Relaxed crystal structures

CsCeIO6 (P312), relaxed in r2SCAN+rVV10:
{"group": "P312", "cell": {"a": 5.702, "c": 6.381}, "sites": [["Cs", "1a", 0, 0, 0], ["Ce", "1d", "1/3", "2/3", 0.5], ["I", "1f", "2/3", "1/3", 0.5], ["O", "6l", 0.4093, 0.0495, 0.3316]]}

CeTh2O6 (P-3m1), relaxed in r2SCAN+rVV10:
{"group": "P-3m1", "cell": {"a": 3.918, "c": 9.57}, "sites": [["Ce", "1a", 0, 0, 0], ["Th", "2d", "1/3", "2/3", 0.3297], ["O", "2c", 0, 0, 0.2446], ["O", "2d", "1/3", "2/3", 0.0791], ["O", "2d", "1/3", "2/3", 0.5848]]}

PbCeThO6 (Imm2), relaxed in r2SCAN+rVV10:
{"group": "Imm2", "cell": {"a": 3.827, "b": 5.456, "c": 11.682}, "sites": [["Pb", "2a", 0, 0, 0], ["Ce", "2a", 0, 0, 0.335], ["Th", "2a", 0, 0, 0.6684], ["O", "4d", 0, 0.2596, 0.4989], ["O", "4d", 0, 0.242, 0.1671], ["O", "4d", 0, 0.2502, 0.8384]]}

CeCd2O2F4 (P-3m1), relaxed in r2SCAN+rVV10:
{"group": "P-3m1", "cell": {"a": 4.003, "c": 8.882}, "sites": [["Ce", "1a", 0, 0, 0], ["Cd", "2d", "1/3", "2/3", 0.3349], ["O", "2c", 0, 0, 0.2307], ["F", "2d", "1/3", "2/3", 0.0548], ["F", "2d", "1/3", "2/3", 0.5867]]}

CeTh2O6 (I4/mmm), relaxed in r2SCAN+rVV10:
{"group": "I4/mmm", "cell": {"a": 3.915, "c": 16.601}, "sites": [["Ce", "2a", 0, 0, 0], ["Th", "4e", 0, 0, 0.3347], ["O", "8g", 0, 0.5, 0.0812], ["O", "4d", 0, 0.5, 0.25]]}

CeHg2O2F4 (P-3m1), relaxed in r2SCAN+rVV10:
{"group": "P-3m1", "cell": {"a": 3.87, "c": 9.555}, "sites": [["Ce", "1a", 0, 0, 0], ["Hg", "2d", "1/3", "2/3", 0.332], ["F", "2c", 0, 0, 0.2474], ["O", "2d", "1/3", "2/3", 0.0818], ["F", "2d", "1/3", "2/3", 0.5805]]}

Ca2CeO2F4 (P-3m1), relaxed in r2SCAN+rVV10:
{"group": "P-3m1", "cell": {"a": 3.78, "c": 9.63}, "sites": [["Ce", "1a", 0, 0, 0], ["Ca", "2d", "1/3", "2/3", 0.3353], ["F", "2c", 0, 0, 0.255], ["O", "2d", "1/3", "2/3", 0.0837], ["F", "2d", "1/3", "2/3", 0.5815]]}

CeZr2O6 (Immm), relaxed in r2SCAN+rVV10:
{"group": "Immm", "cell": {"a": 3.691, "b": 5.196, "c": 10.964}, "sites": [["Ce", "2a", 0, 0, 0], ["Zr", "4i", 0, 0, 0.3307], ["O", "4h", 0, 0.2366, 0.5], ["O", "8l", 0, 0.258, 0.1729]]}

CeAc2O4F2 (P-3m1), relaxed in r2SCAN+rVV10:
{"group": "P-3m1", "cell": {"a": 4.069, "c": 10.08}, "sites": [["Ce", "1a", 0, 0, 0], ["Ac", "2d", "1/3", "2/3", 0.3063], ["O", "2c", 0, 0, 0.2329], ["O", "2d", "1/3", "2/3", 0.0665], ["F", "2d", "1/3", "2/3", 0.5778]]}

CeCd2O2F4 (P-3m1), relaxed in r2SCAN+rVV10:
{"group": "P-3m1", "cell": {"a": 3.788, "c": 9.444}, "sites": [["Ce", "1a", 0, 0, 0], ["Cd", "2d", "1/3", "2/3", 0.3356], ["F", "2c", 0, 0, 0.2567], ["O", "2d", "1/3", "2/3", 0.0856], ["F", "2d", "1/3", "2/3", 0.5814]]}
